Relaxed crystal structures

ReFeP (Pnma), relaxed in r2SCAN:
{"group": "Pnma", "cell": {"a": 6.196, "b": 3.759, "c": 7.027}, "sites": [["Fe", "4c", 0.0242, 0.25, 0.1617], ["Re", "4c", 0.1624, 0.25, 0.5564], ["P", "4c", 0.2843, 0.25, 0.8669]]}
